Relaxed crystal structures

HfTi2Ge (Cmcm), relaxed in r2SCAN:
{"group": "Cmcm", "cell": {"a": 3.831, "b": 19.346, "c": 3.819}, "sites": [["Hf", "4c", 0, 0.1966, 0.25], ["Ti", "4c", 0, 0.5574, 0.25], ["Ti", "4c", 0, 0.941, 0.25], ["Ge", "4c", 0, 0.3397, 0.25]]}

HfTi2Ge (P42/n), relaxed in r2SCAN:
{"group": "P4_2/n", "origin": 2, "cell": {"a": 10.449, "c": 5.322}, "sites": [["Ti", "8g", 0.1692, 0.6454, 0.7077], ["Hf", "8g", 0.1014, 0.2791, 0.5269], ["Ti", "8g", 0.0703, 0.5338, 0.2489], ["Ge", "8g", 0.0388, 0.2953, 0.0349]]}

Ti12Ga3Ge (Pmmm), relaxed in r2SCAN:
{"group": "Pmmm", "cell": {"a": 5.082, "b": 5.056, "c": 10.099}, "sites": [["Ti", "2m", 0, 0.2499, 0], ["Ti", "2n", 0, 0.2498, 0.5], ["Ti", "2s", 0.5, 0, 0.1231], ["Ti", "2s", 0.5, 0, 0.3738], ["Ti", "4x", 0.2514, 0.5, 0.2515], ["Ga", "1f", 0.5, 0.5, 0], ["Ga", "2q", 0, 0, 0.2507], ["Ge", "1h", 0.5, 0.5, 0.5]]}

Ti12Ga3Ge (P-6m2), relaxed in r2SCAN:
{"group": "P-6m2", "cell": {"a": 5.681, "c": 9.21}, "sites": [["Ge", "1c", "1/3", "2/3", 0], ["Ga", "1d", "1/3", "2/3", 0.5], ["Ga", "2i", "2/3", "1/3", 0.251], ["Ti", "3j", 0.8298, 0.1702, 0], ["Ti", "3k", 0.8297, 0.1703, 0.5], ["Ti", "6n", 0.1708, 0.8292, 0.249]]}

Ti4Cr2Ge5 (Ibam), relaxed in r2SCAN:
{"group": "Ibam", "cell": {"a": 7.903, "b": 16.605, "c": 5.074}, "sites": [["Ti", "8j", 0.108, 0.1421, 0], ["Ti", "8j", 0.2406, 0.4368, 0], ["Cr", "8g", 0, 0.3076, 0.25], ["Ge", "4a", 0, 0, 0.25], ["Ge", "8j", 0.0956, 0.5706, 0], ["Ge", "8j", 0.2003, 0.7869, 0]]}

Ti6GaGe (P-6m2), relaxed in r2SCAN:
{"group": "P-6m2", "cell": {"a": 5.676, "c": 4.597}, "sites": [["Ti", "3j", 0.4957, 0.5043, 0], ["Ti", "3k", 0.8368, 0.1632, 0.5], ["Ga", "1a", 0, 0, 0], ["Ge", "1d", "1/3", "2/3", 0.5]]}
